Relaxed structures: SrCu2O4

Shear strain was applied to SrCu2O4 between [110] and [001]. The strain is the decrease of the right angle between them, in hundredths of a radian. Indices refer to the conventional cell of the ordered crystal (I41/a). Only the atoms relaxed in the strained cells.

SrCu2O4 (I41/a), relaxed in PBEsol (VASP):
{"group": "I4_1/a", "origin": 2, "cell": {"a": 5.941, "c": 9.465}, "sites": [["Cu", "8c", 0, 0, 0], ["O", "16f", 0.1434, 0.012, 0.8278], ["Sr", "4b", 0, 0.25, 0.625]]}

SrCu2O4 (I41/a), +1.2% shear strain between [110] and [001], relaxed in r2SCAN (VASP):
{"group": "P-1", "cell": {"a": 5.963, "b": 5.963, "c": 6.313, "alpha": 62.23, "beta": 62.23, "gamma": 90.0}, "sites": [["Cu", "1a", 0, 0, 0], ["Cu", "1c", 0, 0.5, 0], ["Cu", "1g", 0, 0.5, 0.5], ["Cu", "1h", 0.5, 0.5, 0.5], ["O", "2i", 0.0303, 0.6848, 0.6552], ["O", "2i", 0.1825, 0.8119, 0.1558], ["O", "2i", 0.314, 0.1619, 0.6569], ["O", "2i", 0.3396, 0.4728, 0.8437], ["Sr", "2i", 0.3745, 0.1247, 0.25]]}

SrCu2O4 (I41/a), +1.2% shear strain between [110] and [001], relaxed in PBEsol (VASP):
{"group": "P-1", "cell": {"a": 5.941, "b": 5.941, "c": 6.291, "alpha": 62.23, "beta": 62.23, "gamma": 90.0}, "sites": [["Cu", "1a", 0, 0, 0], ["Cu", "1c", 0, 0.5, 0], ["Cu", "1g", 0, 0.5, 0.5], ["Cu", "1h", 0.5, 0.5, 0.5], ["O", "2i", 0.0295, 0.6861, 0.6547], ["O", "2i", 0.1839, 0.8133, 0.1554], ["O", "2i", 0.3155, 0.1611, 0.6564], ["O", "2i", 0.3404, 0.4736, 0.8443], ["Sr", "2i", 0.3744, 0.1248, 0.25]]}

SrCu2O4 (I41/a), +2.4% shear strain between [110] and [001], relaxed in r2SCAN (VASP):
{"group": "P-1", "cell": {"a": 5.963, "b": 5.963, "c": 6.275, "alpha": 62.46, "beta": 62.46, "gamma": 90.0}, "sites": [["Cu", "1a", 0, 0, 0], ["Cu", "1c", 0, 0.5, 0], ["Cu", "1g", 0, 0.5, 0.5], ["Cu", "1h", 0.5, 0.5, 0.5], ["O", "2i", 0.0308, 0.6865, 0.6544], ["O", "2i", 0.1821, 0.8096, 0.1556], ["O", "2i", 0.3139, 0.1628, 0.6579], ["O", "2i", 0.3402, 0.4754, 0.8435], ["Sr", "2i", 0.3739, 0.1245, 0.2499]]}

SrCu2O4 (I41/a), +2.4% shear strain between [110] and [001], relaxed in PBEsol (VASP):
{"group": "P-1", "cell": {"a": 5.941, "b": 5.941, "c": 6.253, "alpha": 62.47, "beta": 62.47, "gamma": 90.0}, "sites": [["Cu", "1a", 0, 0, 0], ["Cu", "1c", 0, 0.5, 0], ["Cu", "1g", 0, 0.5, 0.5], ["Cu", "1h", 0.5, 0.5, 0.5], ["O", "2i", 0.0301, 0.6878, 0.6539], ["O", "2i", 0.1834, 0.811, 0.1552], ["O", "2i", 0.3153, 0.1619, 0.6574], ["O", "2i", 0.3409, 0.4761, 0.8441], ["Sr", "2i", 0.3739, 0.1246, 0.2499]]}

SrCu2O4 (I41/a), +3.6% shear strain between [110] and [001], relaxed in r2SCAN (VASP):
{"group": "P-1", "cell": {"a": 5.963, "b": 5.963, "c": 6.237, "alpha": 62.69, "beta": 62.69, "gamma": 89.99}, "sites": [["Cu", "1a", 0, 0, 0], ["Cu", "1c", 0, 0.5, 0], ["Cu", "1g", 0, 0.5, 0.5], ["Cu", "1h", 0.5, 0.5, 0.5], ["O", "2i", 0.0312, 0.6883, 0.6538], ["O", "2i", 0.1815, 0.8073, 0.1554], ["O", "2i", 0.3138, 0.1635, 0.659], ["O", "2i", 0.3408, 0.478, 0.8433], ["Sr", "2i", 0.3735, 0.1243, 0.2497]]}

SrCu2O4 (I41/a), +3.6% shear strain between [110] and [001], relaxed in PBEsol (VASP):
{"group": "P-1", "cell": {"a": 5.942, "b": 5.942, "c": 6.215, "alpha": 62.7, "beta": 62.7, "gamma": 89.99}, "sites": [["Cu", "1a", 0, 0, 0], ["Cu", "1c", 0, 0.5, 0], ["Cu", "1g", 0, 0.5, 0.5], ["Cu", "1h", 0.5, 0.5, 0.5], ["O", "2i", 0.0305, 0.6896, 0.6531], ["O", "2i", 0.1829, 0.8088, 0.155], ["O", "2i", 0.3153, 0.1627, 0.6585], ["O", "2i", 0.3414, 0.4787, 0.8439], ["Sr", "2i", 0.3734, 0.1245, 0.2497]]}
